Relaxed point defects in ZrP2Se6 (R3)

Each is one defect in a periodic cell, named by the atoms that it adds and removes. Nearby atoms may have rearranged, and its site needn't be the most stable one. Unless it was free, the lattice is the bulk crystal's, which may come from another functional.

Zr in place of one Se atom (P12Se35Zr7, charge +2), loosely relaxed in r2SCAN+rVV10:
54
Lattice="-3.242 -9.3588 6.7122 -9.726 1.8718 6.7122 -9.726 -1.8718 -6.7122" pbc="T T T"
Se -9.694 -3.023 -4.586
Se -5.478 -1.701 -1.926
Se -11.87 -1.714 -1.81
Se -11.691 -5.667 -1.551
Se -8.818 -3.925 -1.527
P -12.956 -7.498 -1.169
P -9.797 -1.892 -1.163
P -16.335 -1.764 -0.903
Zr -6.51 -0.047 -0.08
Zr -16.173 -5.577 -0.017
Zr -9.726 -5.675 0.371
P -2.78 -1.365 0.638
P -13.034 -7.473 1.05
P -9.742 -1.837 1.055
P -16.317 -1.565 1.309
Se -4.372 -0.136 1.539
Se -14.153 -9.26 1.561
Se -14.108 -1.731 1.592
Se -10.858 -0.055 1.625
Se -17.227 -7.398 1.733
Se -14.073 -5.657 1.678
Se -7.639 -1.756 1.672
Se -10.962 -7.505 1.818
Se -7.538 -5.666 1.818
Se -17.087 -3.696 1.807
Se -10.698 -3.691 1.799
Se -2.82 -3.347 1.795
Zr -19.591 -3.487 2.969
Se -12.127 -1.848 4.713
Se -5.277 -5.253 4.837
Se -11.792 -9.597 4.853
Se -8.873 -7.544 4.886
Se -15.334 -7.433 4.91
Se -18.361 -9.441 5.045
Se -11.785 -5.392 5.024
Se -18.358 -5.348 5.05
Se -8.49 -3.88 4.98
Se -14.943 -3.763 4.97
Se -5.727 -1.778 5.038
Se -8.686 0.273 5.033
P -13.074 0.064 5.29
P -16.155 -5.514 5.547
P -9.666 -5.632 5.596
Zr -3.711 -9.357 6.54
Zr -12.828 -3.574 6.622
Zr -16.245 -9.319 6.681
P -9.552 -5.747 7.808
P -16.138 -5.531 7.77
Se -14.03 -5.316 8.332
Se -10.572 -7.556 8.441
Se -17.122 -7.397 8.36
Se -10.788 -3.932 8.381
Se -15.14 -7.555 11.252
Se -12.076 -5.683 11.716

Zr in place of one Se atom (P12Se35Zr7, charge +4), loosely relaxed in r2SCAN+rVV10:
54
Lattice="-3.242 -9.3588 6.7122 -9.726 1.8718 6.7122 -9.726 -1.8718 -6.7122" pbc="T T T"
Se -8.719 -2.834 -4.811
Se -11.967 -1.689 -1.779
Se -5.463 -1.699 -1.686
Se -11.62 -5.721 -1.572
Se -8.906 -3.842 -1.503
P -12.871 -7.566 -1.21
P -16.457 -1.899 -1.086
P -9.896 -1.813 -1.094
Zr -6.563 -0.03 0.059
Zr -9.718 -5.67 0.419
P -2.686 -1.202 0.756
P -12.944 -7.589 1.022
P -9.879 -1.856 1.128
P -16.536 -1.971 1.16
Se -14.098 -9.388 1.483
Se -14.022 -5.796 1.633
Se -4.355 -0.075 1.645
Se -17.162 -7.485 1.728
Se -11.104 -0.124 1.694
Se -10.878 -7.622 1.779
Se -7.498 -5.599 1.809
Se -10.802 -3.739 1.833
Se -7.785 -1.739 1.762
Se -16.994 -4.037 1.873
Se -2.578 -3.184 1.911
Se -14.556 -1.416 1.855
Zr -19.45 -3.44 3.017
Se -5.168 -5.36 4.721
Se -12.167 -1.813 4.801
Se -8.795 0.096 4.875
Se -18.524 -9.503 5.048
Se -11.863 -9.526 4.98
Se -8.931 -7.583 4.96
Se -15.389 -7.464 4.953
Se -18.345 -5.276 5.015
Se -8.472 -3.937 4.984
Se -14.857 -3.756 5.001
Se -5.682 -1.862 5.036
Se -11.804 -5.355 5.102
P -13.041 0.113 5.436
P -16.12 -5.482 5.543
P -9.685 -5.65 5.651
Zr -6.371 -3.921 6.594
Zr -16.397 -9.293 6.676
Zr -12.786 -3.547 6.729
P -16.141 -5.492 7.764
P -9.52 -5.738 7.862
Se -17.191 -7.336 8.334
Se -14.029 -5.357 8.331
Se -10.69 -3.868 8.449
Se -10.597 -7.494 8.539
Se -15.171 -7.555 11.218
Se -11.954 -5.722 11.609
Zr -13.32 -7.456 13.066

Zr in place of one Se atom (P12Se35Zr7, charge +1, atomic moments summing to 0.6 μB), loosely relaxed in r2SCAN+rVV10:
54
Lattice="-3.242 -9.3588 6.7122 -9.726 1.8718 6.7122 -9.726 -1.8718 -6.7122" pbc="T T T"
Se -9.662 -3.071 -4.683
Se -5.466 -1.72 -1.95
Se -11.878 -1.742 -1.831
Se -11.684 -5.651 -1.573
Se -8.795 -3.912 -1.578
P -12.96 -7.474 -1.16
P -9.803 -1.909 -1.192
P -16.362 -1.73 -0.867
Zr -6.513 -0.06 -0.119
Zr -16.202 -5.54 0.03
Zr -9.703 -5.654 0.317
P -2.799 -1.345 0.642
P -9.741 -1.843 1.028
P -13.043 -7.441 1.055
P -16.293 -1.547 1.355
Se -4.403 -0.111 1.517
Se -14.096 -9.247 1.639
Se -7.636 -1.769 1.636
Se -14.067 -1.742 1.563
Se -10.837 -0.059 1.621
Se -17.216 -7.453 1.703
Se -14.09 -5.628 1.691
Se -10.958 -7.443 1.797
Se -7.537 -5.675 1.807
Se -17.083 -3.689 1.818
Se -10.689 -3.693 1.779
Se -2.832 -3.327 1.799
Zr -19.631 -3.561 2.956
Se -12.123 -1.861 4.748
Se -11.807 -9.604 4.831
Se -8.888 -7.546 4.851
Se -15.309 -7.432 4.906
Se -5.278 -5.202 4.858
Se -11.792 -5.376 5.047
Se -8.5 -3.877 4.993
Se -14.915 -3.764 5.003
Se -8.689 0.334 5.033
Se -18.368 -9.418 5.071
Se -18.33 -5.368 5.051
Se -5.759 -1.75 5.066
P -13.063 0.069 5.287
P -9.67 -5.636 5.591
P -16.134 -5.52 5.557
Zr -3.772 -9.351 6.594
Zr -16.225 -9.33 6.667
Zr -12.812 -3.566 6.684
P -9.55 -5.778 7.796
P -16.134 -5.546 7.777
Se -10.585 -7.59 8.405
Se -17.12 -7.416 8.35
Se -14.029 -5.335 8.36
Se -10.826 -4.009 8.489
Se -15.126 -7.579 11.214
Se -12.116 -5.677 11.743

Zr in place of one Se atom (P12Se35Zr7, charge +3, atomic moments summing to 0.7 μB), loosely relaxed in r2SCAN+rVV10:
54
Lattice="-3.242 -9.3588 6.7122 -9.726 1.8718 6.7122 -9.726 -1.8718 -6.7122" pbc="T T T"
Se -11.955 -1.694 -1.775
Se -5.456 -1.692 -1.727
Se -11.627 -5.705 -1.553
Se -8.892 -3.862 -1.515
P -12.867 -7.541 -1.184
P -16.423 -1.885 -1.084
P -9.881 -1.854 -1.096
Zr -6.56 -0.042 0.036
Zr -9.713 -5.654 0.412
P -2.715 -1.234 0.763
P -12.955 -7.577 1.04
P -9.867 -1.846 1.121
P -16.501 -1.955 1.158
Se -14.103 -9.38 1.503
Se -4.374 -0.063 1.624
Se -17.195 -7.49 1.711
Se -14.048 -5.792 1.654
Se -11.067 -0.1 1.69
Se -10.889 -7.595 1.796
Se -7.506 -5.613 1.838
Se -17.013 -4.031 1.838
Se -10.793 -3.719 1.841
Se -7.77 -1.74 1.754
Se -14.505 -1.405 1.83
Se -2.644 -3.229 1.866
Se -18.499 -1.042 1.911
Zr -19.464 -3.496 2.954
Se -5.168 -5.348 4.751
Se -12.156 -1.799 4.785
Se -8.942 -7.586 4.936
Se -8.759 0.136 4.869
Se -11.856 -9.558 4.967
Se -18.482 -9.497 5.025
Se -15.375 -7.438 4.962
Se -8.479 -3.939 4.981
Se -14.886 -3.739 5.013
Se -5.679 -1.867 5.021
Se -18.334 -5.287 5.069
Se -11.812 -5.342 5.083
P -13.037 0.124 5.424
P -9.696 -5.655 5.63
P -16.131 -5.469 5.577
Zr -3.592 -9.35 6.404
Zr -6.389 -3.897 6.613
Zr -16.359 -9.286 6.665
Zr -12.792 -3.525 6.718
P -9.553 -5.75 7.839
P -16.124 -5.489 7.793
Se -17.159 -7.347 8.348
Se -14.014 -5.329 8.356
Se -10.617 -7.519 8.509
Se -10.733 -3.907 8.456
Se -15.148 -7.542 11.236
Se -11.968 -5.721 11.666

P in place of one Zr atom (P13Se36Zr5, charge +1), relaxed in r2SCAN+rVV10:
54
Lattice="-3.242 -9.3588 6.7122 -9.726 1.8718 6.7122 -9.726 -1.8718 -6.7122" pbc="T T T"
Se -10.693 -3.485 -5.151
Se -11.724 -5.917 -1.758
Se -11.842 -1.675 -1.751
Se -5.228 -1.564 -1.765
Se -8.925 -3.847 -1.739
P -13.007 -7.578 -1.121
P -9.752 -1.909 -1.112
P -16.316 -1.811 -1.119
Zr -16.227 -5.614 0.024
Zr -6.484 -0.008 0.049
Zr -9.743 -5.672 0.068
P -12.979 -7.616 1.079
P -9.761 -1.898 1.103
P -16.347 -1.836 1.084
P -3.141 -1.773 1.072
Se -13.915 -9.583 1.555
Se -17.587 -0.047 1.564
Se -17.374 -7.328 1.747
Se -17.179 -3.752 1.746
Se -10.676 -3.786 1.746
Se -10.962 -0.17 1.728
Se -4.372 -0.09 1.742
Se -10.903 -7.449 1.752
Se -14.196 -5.929 1.786
Se -7.673 -5.748 1.765
Se -3.977 -3.673 1.766
Se -7.678 -1.718 1.778
Se -14.279 -1.601 1.781
Se -11.822 -5.396 4.95
Se -5.353 -5.411 4.93
Se -12.032 -1.859 4.949
Se -5.739 -1.862 4.945
Se -11.729 -9.59 4.957
Se -18.327 -9.466 4.971
Se -15.319 -7.524 5.001
Se -8.872 -7.539 4.986
Se -18.283 -5.417 4.984
Se -15.002 -3.874 4.967
Se -8.515 -3.913 4.974
Se -8.747 0.28 5.056
P -16.19 -5.602 5.617
P -9.741 -5.621 5.605
P -12.866 0.068 5.583
Zr -16.255 -9.352 6.716
Zr -12.946 -3.703 6.701
P -16.179 -5.582 7.83
P -9.739 -5.627 7.813
Se -17.054 -7.481 8.497
Se -10.654 -7.515 8.454
Se -14.087 -5.393 8.459
Se -10.926 -3.908 8.476
Se -14.852 -7.514 11.761
Se -12.101 -5.818 11.792
P -12.993 -7.481 13.38

P in place of one Zr atom (P13Se36Zr5, charge -1), relaxed in r2SCAN+rVV10:
54
Lattice="-3.242 -9.3588 6.7122 -9.726 1.8718 6.7122 -9.726 -1.8718 -6.7122" pbc="T T T"
Se -10.797 -3.576 -5.021
Se -11.752 -5.84 -1.736
Se -8.851 -3.803 -1.708
Se -11.828 -1.698 -1.747
Se -5.285 -1.635 -1.737
P -12.967 -7.577 -1.107
P -9.736 -1.889 -1.105
P -16.317 -1.849 -1.131
Zr -16.206 -5.602 0.017
Zr -9.761 -5.648 0.041
Zr -13.011 -0.021 -0.003
Zr -6.476 -0.018 0.04
P -13.01 -7.59 1.097
P -9.752 -1.876 1.106
P -16.304 -1.805 1.076
P -3.153 -1.826 1.105
Se -13.943 -9.468 1.672
Se -10.911 -7.381 1.748
Se -17.378 -7.329 1.738
Se -14.174 -5.825 1.749
Se -7.671 -5.76 1.737
Se -10.671 -3.764 1.745
Se -17.151 -3.737 1.713
Se -4.102 -3.72 1.728
Se -14.19 -1.689 1.718
Se -17.446 -0.067 1.676
Se -10.941 -0.143 1.723
Se -7.664 -1.722 1.766
Se -4.413 -0.135 1.752
Se -18.286 -9.517 4.955
Se -11.764 -9.532 4.987
Se -5.246 -9.412 5.018
Se -15.331 -7.53 4.973
Se -8.864 -7.535 4.986
Se -18.297 -5.413 4.969
Se -11.821 -5.396 4.951
Se -5.327 -5.417 4.96
Se -15.004 -3.891 4.953
Se -8.518 -3.908 4.966
Se -12.065 -1.859 4.978
Se -5.661 -1.893 4.964
Se -8.671 0.208 4.971
P -16.204 -5.614 5.594
P -9.736 -5.615 5.596
P -12.905 0.082 5.614
P -3.266 -9.338 6.692
Zr -12.962 -3.699 6.711
P -16.195 -5.608 7.806
P -9.739 -5.618 7.807
Se -10.649 -7.505 8.448
Se -14.106 -5.436 8.438
Se -17.096 -7.497 8.454
Se -10.927 -3.893 8.458
Se -12.069 -5.734 11.734

P in place of one Se atom (P13Se35Zr6, charge +1), loosely relaxed in r2SCAN+rVV10:
54
Lattice="-3.242 -9.3588 6.7122 -9.726 1.8718 6.7122 -9.726 -1.8718 -6.7122" pbc="T T T"
Se -10.919 -3.896 -4.79
Se -11.771 -6.011 -1.839
Se -8.871 -3.849 -1.775
Se -11.802 -1.687 -1.785
Se -5.08 -1.587 -1.811
P -9.707 -1.902 -1.164
P -13.203 -7.468 -1.102
P -16.208 -1.791 -1.085
Zr -6.38 -0.044 -0.123
Zr -9.756 -5.657 -0.018
Zr -19.287 -0.421 0.383
P -3.189 -1.947 0.946
P -9.663 -1.882 1.046
P -13.053 -7.4 1.114
P -16.152 -1.787 1.134
Se -4.248 -3.755 1.582
Se -7.559 -1.774 1.635
Se -4.241 -0.098 1.581
Se -10.969 -7.383 1.719
Se -17.403 -7.311 1.716
Se -7.723 -5.787 1.685
Se -10.611 -3.764 1.682
Se -14.053 -1.736 1.723
Se -10.847 -0.14 1.675
Se -13.958 -9.42 1.759
Se -14.222 -5.691 1.761
Se -17.175 -3.612 1.783
Se -17.187 0.06 1.842
Se -11.734 -9.556 4.895
Se -15.316 -7.521 4.936
Se -8.808 -7.501 4.899
Se -18.323 -5.455 4.94
Se -11.825 -5.46 4.896
Se -5.496 -5.175 4.897
Se -15.039 -3.878 4.918
Se -12.021 -1.95 4.926
Se -18.278 -9.43 4.97
Se -8.592 -3.837 4.973
Se -5.62 -1.835 5.013
Se -8.614 0.116 5.006
P -12.632 0.12 5.476
P -16.216 -5.613 5.552
P -9.749 -5.62 5.561
P -5.154 -8.304 6.477
Zr -12.969 -3.745 6.637
Zr -16.17 -9.357 6.693
Zr -6.618 -3.628 6.755
P -9.767 -5.67 7.773
P -16.212 -5.62 7.763
Se -10.602 -7.596 8.362
Se -14.133 -5.418 8.394
Se -17.041 -7.522 8.461
Se -10.979 -3.981 8.46
Se -12.904 -5.943 11.816

P in place of one Se atom (P13Se35Zr6, charge +3), loosely relaxed in r2SCAN+rVV10:
54
Lattice="-3.242 -9.3588 6.7122 -9.726 1.8718 6.7122 -9.726 -1.8718 -6.7122" pbc="T T T"
Se -10.917 -3.855 -4.835
Se -11.73 -5.921 -1.861
Se -5.257 -1.582 -1.869
Se -8.851 -3.846 -1.77
Se -11.784 -1.643 -1.825
P -13.13 -7.439 -1.211
P -9.711 -1.912 -1.165
P -16.165 -1.776 -1.104
Zr -9.742 -5.679 -0.002
Zr -19.13 -0.456 0.348
P -13.057 -7.466 1
P -9.705 -1.916 1.043
P -16.129 -1.783 1.123
P -3.274 -1.911 1.19
Se -14.063 -9.513 1.48
Se -10.991 -7.464 1.676
Se -17.381 -7.284 1.714
Se -14.226 -5.788 1.74
Se -7.722 -5.783 1.736
Se -10.649 -3.791 1.678
Se -17.198 -3.594 1.739
Se -7.585 -1.785 1.656
Se -14.023 -1.743 1.701
Se -10.853 -0.168 1.7
Se -4.361 -0.093 1.707
Se -4.261 -3.775 1.779
Se -17.128 0.088 1.853
Se -5.451 -5.211 4.835
Se -11.722 -9.541 4.93
Se -18.278 -5.43 4.931
Se -11.849 -5.378 4.927
Se -11.952 -1.909 4.901
Se -8.563 0.141 4.919
Se -18.26 -9.396 4.958
Se -15.271 -7.496 4.961
Se -8.831 -7.478 4.975
Se -14.998 -3.874 4.952
Se -8.588 -3.829 4.959
Se -5.579 -1.826 5.003
P -16.193 -5.606 5.586
P -9.752 -5.583 5.578
P -13.131 -0.306 5.678
P -4.971 -8.37 6.077
Zr -16.158 -9.344 6.683
Zr -12.989 -3.74 6.736
Zr -6.578 -3.627 6.726
Zr -9.76 -9.309 6.751
P -16.218 -5.604 7.797
P -9.743 -5.602 7.789
Se -10.66 -7.491 8.446
Se -14.115 -5.411 8.434
Se -17.012 -7.522 8.479
Se -10.951 -3.908 8.48
Se -12.696 -5.949 11.718

P in place of one Se atom (P13Se35Zr6, charge -1), loosely relaxed in r2SCAN+rVV10:
54
Lattice="-3.242 -9.3588 6.7122 -9.726 1.8718 6.7122 -9.726 -1.8718 -6.7122" pbc="T T T"
Se -10.88 -3.563 -4.941
Se -11.755 -5.732 -1.724
Se -8.841 -3.755 -1.705
Se -11.831 -1.663 -1.73
Se -5.285 -1.643 -1.719
P -12.945 -7.47 -1.104
P -16.257 -1.869 -1.121
P -9.74 -1.847 -1.092
Zr -16.212 -5.616 0.019
Zr -9.726 -5.602 0.036
Zr -13.005 -0.002 0.038
Zr -6.462 -0.022 0.012
P -12.979 -7.481 1.108
P -9.746 -1.854 1.12
P -3.225 -1.866 1.077
P -16.27 -1.848 1.092
Se -13.928 -9.337 1.729
Se -17.358 -7.348 1.741
Se -14.147 -5.732 1.736
Se -7.654 -5.745 1.748
Se -17.148 -3.759 1.727
Se -4.148 -3.752 1.74
Se -14.175 -1.702 1.75
Se -17.466 -0.141 1.717
Se -10.882 -7.322 1.754
Se -10.649 -3.749 1.754
Se -7.655 -1.713 1.756
Se -4.441 -0.161 1.762
Se -10.949 -0.14 1.773
Se -8.626 0.227 4.921
Se -18.274 -9.508 4.978
Se -11.787 -9.485 4.994
Se -15.343 -7.528 4.994
Se -8.825 -7.531 4.987
Se -18.295 -5.398 4.976
Se -11.813 -5.428 4.976
Se -5.31 -5.406 4.964
Se -14.994 -3.895 4.972
Se -8.52 -3.902 4.971
Se -12.113 -1.915 4.993
Se -5.62 -1.907 4.985
P -16.206 -5.606 5.612
P -9.724 -5.623 5.603
P -12.859 0.109 5.575
Zr -3.356 -9.35 6.635
Zr -12.958 -3.713 6.734
P -16.198 -5.609 7.825
P -9.725 -5.616 7.814
Se -10.637 -7.501 8.447
Se -10.89 -3.872 8.448
Se -17.135 -7.487 8.458
Se -14.111 -5.467 8.459
P -14.95 -7.671 11.646
Se -12.021 -5.603 11.7

P in place of one Se atom (P13Se35Zr6, charge +2, atomic moments summing to 0.6 μB), loosely relaxed in r2SCAN+rVV10:
54
Lattice="-3.242 -9.3588 6.7122 -9.726 1.8718 6.7122 -9.726 -1.8718 -6.7122" pbc="T T T"
Se -10.927 -3.883 -4.812
Se -11.751 -6.007 -1.861
Se -8.853 -3.852 -1.779
Se -11.79 -1.683 -1.799
Se -5.146 -1.564 -1.849
P -9.701 -1.914 -1.165
P -13.188 -7.467 -1.146
P -16.18 -1.784 -1.092
Zr -9.756 -5.665 -0.023
Zr -19.201 -0.439 0.387
P -9.681 -1.899 1.042
P -13.06 -7.44 1.072
P -3.254 -1.94 1.069
P -16.117 -1.781 1.131
Se -4.309 -0.102 1.648
Se -13.987 -9.482 1.679
Se -10.984 -7.413 1.69
Se -17.401 -7.303 1.707
Se -7.721 -5.786 1.692
Se -14.225 -5.739 1.742
Se -10.628 -3.778 1.678
Se -4.258 -3.775 1.693
Se -7.571 -1.775 1.65
Se -14.017 -1.733 1.706
Se -10.836 -0.146 1.676
Se -17.163 -3.598 1.767
Se -17.137 0.078 1.855
Se -11.724 -9.55 4.917
Se -15.281 -7.498 4.933
Se -8.819 -7.487 4.938
Se -18.297 -5.445 4.925
Se -11.844 -5.411 4.908
Se -5.488 -5.186 4.866
Se -15.01 -3.863 4.92
Se -11.981 -1.908 4.918
Se -18.258 -9.421 4.961
Se -8.6 -3.835 4.959
Se -5.614 -1.836 4.997
Se -8.589 0.106 4.989
P -16.197 -5.599 5.55
P -9.763 -5.603 5.566
P -12.831 -0.004 5.572
P -5.119 -8.357 6.341
Zr -9.681 -9.358 6.677
Zr -16.151 -9.346 6.675
Zr -12.972 -3.721 6.673
Zr -6.609 -3.629 6.737
P -16.208 -5.612 7.76
P -9.765 -5.634 7.78
Se -10.636 -7.547 8.393
Se -14.119 -5.414 8.391
Se -17.021 -7.52 8.453
Se -10.974 -3.946 8.47
Se -12.902 -5.98 11.803

Se in place of one Zr atom (P12Se37Zr5, charge -2), relaxed in r2SCAN+rVV10:
54
Lattice="-3.242 -9.3588 6.7122 -9.726 1.8718 6.7122 -9.726 -1.8718 -6.7122" pbc="T T T"
Se -9.853 -2.141 -6.461
Se -11.792 -1.687 -1.773
Se -11.767 -5.954 -1.661
Se -8.844 -3.822 -1.74
Se -5.337 -1.716 -1.743
P -16.261 -1.834 -1.369
P -9.698 -1.895 -1.143
P -12.984 -7.666 -0.907
Zr -16.154 -5.528 -0.028
Zr -6.432 -0.008 -0.002
Zr -9.764 -5.645 0.051
P -16.373 -1.745 0.904
P -3.234 -1.956 1.1
P -9.705 -1.876 1.061
P -13.081 -7.415 1.324
Se -14.09 -5.451 1.62
Se -17.259 -3.638 1.562
Se -7.591 -1.801 1.626
Se -14.276 -1.614 1.613
Se -17.307 -7.28 1.72
Se -4.223 -3.811 1.728
Se -10.645 -3.738 1.727
Se -1.148 -2.106 1.705
Se -4.366 -0.174 1.714
Se -10.887 -0.137 1.692
Se -17.483 -0.017 1.684
Se -10.911 -7.242 1.825
Se -7.653 -5.735 1.757
Se -14.042 -9.019 2.235
Se -8.399 0.137 4.419
Se -18.167 -9.469 4.886
Se -8.519 -3.846 4.93
Se -11.723 -9.522 4.979
Se -15.273 -7.451 4.983
Se -8.786 -7.511 4.977
Se -18.308 -5.426 4.999
Se -11.779 -5.433 4.976
Se -15.005 -3.876 4.998
Se -12.121 -1.951 4.956
Se -5.443 -1.872 4.997
Se -5.309 -9.514 5.054
Se -5.321 -5.483 5.075
P -16.215 -5.591 5.631
P -9.668 -5.586 5.578
P -12.955 -0.006 5.592
Zr -16.207 -9.341 6.664
Zr -12.948 -3.764 6.731
P -16.211 -5.602 7.835
P -9.654 -5.606 7.789
Se -17.117 -7.506 8.433
Se -10.536 -7.502 8.446
Se -14.114 -5.478 8.459
Se -10.906 -3.931 8.466
Se -12.115 -5.824 11.946

Se in place of one Zr atom (P12Se37Zr5, charge -1, atomic moments summing to 0.6 μB), relaxed in r2SCAN+rVV10:
54
Lattice="-3.242 -9.3588 6.7122 -9.726 1.8718 6.7122 -9.726 -1.8718 -6.7122" pbc="T T T"
Se -11.788 -1.704 -1.765
Se -11.756 -5.912 -1.692
Se -8.836 -3.815 -1.72
Se -5.333 -1.699 -1.738
P -16.247 -1.858 -1.28
P -9.697 -1.892 -1.116
P -12.984 -7.605 -0.971
Zr -16.176 -5.56 0.006
Zr -6.444 -0.013 0.038
Zr -9.748 -5.647 0.054
Se -0.129 -0.094 0.078
P -16.307 -1.775 0.954
P -9.723 -1.868 1.093
P -3.209 -1.921 1.095
P -13.04 -7.475 1.257
Se -17.204 -3.66 1.631
Se -17.423 -0.018 1.61
Se -17.336 -7.293 1.74
Se -7.645 -5.754 1.743
Se -14.116 -5.59 1.693
Se -4.174 -3.786 1.732
Se -10.644 -3.748 1.741
Se -1.115 -1.946 1.685
Se -7.627 -1.733 1.737
Se -14.22 -1.64 1.662
Se -4.365 -0.166 1.744
Se -10.923 -0.138 1.702
Se -10.901 -7.298 1.814
Se -14.017 -9.183 2.05
Se -8.511 0.147 4.684
Se -18.195 -9.511 4.874
Se -12.085 -1.916 4.947
Se -11.72 -9.53 4.991
Se -5.358 -9.455 5.026
Se -15.292 -7.49 4.957
Se -8.809 -7.524 5
Se -5.326 -5.471 5.042
Se -18.296 -5.42 4.978
Se -11.789 -5.422 4.964
Se -15.005 -3.872 4.967
Se -8.502 -3.886 4.955
Se -5.517 -1.908 4.972
P -16.199 -5.601 5.597
P -9.694 -5.604 5.597
P -12.96 -0.001 5.596
Zr -16.216 -9.361 6.66
Zr -12.957 -3.748 6.712
P -16.192 -5.611 7.805
P -9.69 -5.604 7.81
Se -17.105 -7.505 8.422
Se -14.099 -5.477 8.44
Se -10.585 -7.499 8.45
Se -10.923 -3.912 8.466
Se -12.085 -5.76 11.846

Se in place of one P atom (P11Se37Zr6, charge +1), loosely relaxed in r2SCAN+rVV10:
54
Lattice="-3.242 -9.3588 6.7122 -9.726 1.8718 6.7122 -9.726 -1.8718 -6.7122" pbc="T T T"
Se -10.809 -3.631 -4.955
Se -8.847 -4.204 -1.82
Se -12.166 -1.392 -1.83
Se -11.815 -5.813 -1.693
Se -5.254 -1.649 -1.744
Se -9.751 -1.87 -1.387
P -13.012 -7.544 -1.088
P -16.119 -1.98 -1.133
Zr -19.388 -0.043 0.02
Zr -6.411 -0.038 0.071
Zr -9.867 -5.603 0.157
P -9.736 -1.833 0.985
P -13.028 -7.562 1.12
P -16.134 -1.909 1.085
P -3.171 -1.87 1.104
Se -7.655 -1.844 1.629
Se -10.77 -0.017 1.624
Se -13.898 -9.466 1.748
Se -17.39 -7.379 1.745
Se -17.076 -3.787 1.693
Se -10.803 -3.616 1.659
Se -17.31 -0.173 1.716
Se -4.339 -0.122 1.725
Se -10.938 -7.396 1.785
Se -14.205 -5.831 1.764
Se -7.743 -5.659 1.83
Se -4.125 -3.722 1.775
Se -14.066 -1.738 1.774
Se -18.032 -9.67 4.886
Se -11.518 -9.396 4.878
Se -8.997 -7.581 4.928
Se -18.295 -5.09 4.898
Se -5.571 -2.027 4.943
Se -8.459 0.21 4.924
Se -15.485 -7.414 5.017
Se -5.375 -5.517 4.973
Se -11.894 -5.409 4.987
Se -8.57 -3.952 4.975
Se -14.974 -3.782 5.004
Se -12.02 -1.935 5
P -9.814 -5.636 5.618
P -12.891 -0.014 5.604
P -16.217 -5.448 5.651
Zr -6.509 -3.825 6.715
Zr -12.959 -3.714 6.782
Zr -16.231 -9.23 6.876
P -9.759 -5.662 7.834
P -16.282 -5.491 7.868
Se -10.645 -7.549 8.489
Se -17.21 -7.38 8.509
Se -14.184 -5.405 8.493
Se -10.915 -3.923 8.5
Se -14.906 -7.681 11.656
Se -12.057 -5.674 11.705

Se in place of one P atom (P11Se37Zr6, charge +3), relaxed in r2SCAN+rVV10:
54
Lattice="-3.242 -9.3588 6.7122 -9.726 1.8718 6.7122 -9.726 -1.8718 -6.7122" pbc="T T T"
Se -10.86 -3.563 -4.963
Se -5.334 -1.663 -1.757
Se -11.755 -5.755 -1.712
Se -8.693 -3.736 -1.613
Se -11.873 -1.859 -1.614
P -9.761 -1.905 -1.322
P -12.972 -7.483 -1.124
P -16.174 -1.879 -1.138
Zr -16.226 -5.63 0.03
Zr -6.473 -0.009 0.05
Zr -9.717 -5.661 0.053
P -13.004 -7.486 1.108
P -16.194 -1.873 1.083
P -3.218 -1.883 1.102
Se -13.881 -9.395 1.749
Se -17.384 -7.366 1.729
Se -10.822 -3.891 1.716
Se -17.121 -3.751 1.729
Se -14.098 -1.724 1.732
Se -17.368 -0.134 1.722
Se -10.916 -7.327 1.793
Se -14.181 -5.769 1.77
Se -7.663 -5.752 1.763
Se -4.099 -3.769 1.761
Se -7.389 -1.78 1.81
Se -4.448 -0.195 1.799
Se -10.935 0.059 1.758
Se -9.721 -1.888 2.414
Se -18.181 -9.543 4.924
Se -8.912 -7.569 4.938
Se -11.82 -5.353 4.883
Se -5.325 -5.411 4.936
Se -8.533 0.222 4.932
Se -15.294 -7.502 4.992
Se -18.307 -5.414 4.958
Se -15.024 -3.862 4.958
Se -8.51 -3.938 4.952
Se -12.093 -1.888 4.976
Se -5.595 -1.944 4.964
Se -11.954 -9.42 5.161
P -16.205 -5.595 5.591
P -9.746 -5.639 5.568
P -12.974 0.027 5.585
Zr -22.668 -9.353 6.7
Zr -12.978 -3.742 6.716
Zr -16.229 -9.325 6.763
P -16.188 -5.599 7.806
P -9.749 -5.625 7.792
Se -10.661 -7.514 8.444
Se -14.092 -5.473 8.443
Se -10.912 -3.88 8.438
Se -17.122 -7.469 8.47
Se -14.995 -7.614 11.67
Se -12.07 -5.634 11.667

Se in place of one P atom (P11Se37Zr6, charge -1), loosely relaxed in r2SCAN+rVV10:
54
Lattice="-3.242 -9.3588 6.7122 -9.726 1.8718 6.7122 -9.726 -1.8718 -6.7122" pbc="T T T"
Se -10.787 -3.7 -5.055
Se -11.807 -5.803 -1.773
Se -5.284 -1.621 -1.801
Se -8.876 -3.728 -1.554
Se -11.775 -1.633 -1.572
P -12.98 -7.531 -1.157
P -16.147 -1.888 -1.142
P -9.721 -1.837 -0.839
Zr -9.825 -5.595 0.11
Zr -6.418 -0.049 0.151
P -3.161 -1.849 1.038
P -12.975 -7.586 1.057
P -16.182 -1.882 1.074
Se -11.086 -3.95 1.593
Se -9.737 -1.887 1.61
Se -7.177 -1.929 1.616
Se -13.932 -9.456 1.668
Se -10.896 -7.544 1.687
Se -17.39 -7.318 1.725
Se -14.163 -5.853 1.709
Se -7.698 -5.655 1.735
Se -17.091 -3.777 1.698
Se -4.132 -3.712 1.685
Se -17.384 -0.166 1.715
Se -4.173 -0.028 1.673
Se -10.968 0.233 1.696
Se -14.114 -1.706 1.76
Se -5.349 -5.467 4.921
Se -18.372 -5.329 4.933
Se -15.05 -3.845 4.936
Se -12.081 -1.915 4.909
Se -8.507 0.151 4.898
Se -18.206 -9.518 4.954
Se -15.397 -7.464 4.968
Se -8.856 -7.549 4.979
Se -11.848 -5.457 4.965
Se -8.556 -3.912 4.958
Se -5.511 -1.928 4.989
Se -11.774 -9.498 5.186
P -12.939 0.013 5.537
P -9.749 -5.655 5.582
P -16.289 -5.549 5.561
Zr -6.481 -3.773 6.679
Zr -12.993 -3.732 6.678
Zr -9.688 1.819 6.667
Zr -16.213 -9.271 6.812
P -9.756 -5.63 7.797
P -16.294 -5.536 7.778
Se -17.275 -7.368 8.428
Se -14.19 -5.42 8.402
Se -10.943 -3.89 8.413
Se -10.641 -7.506 8.499
Se -14.946 -7.643 11.626
Se -12.087 -5.691 11.623
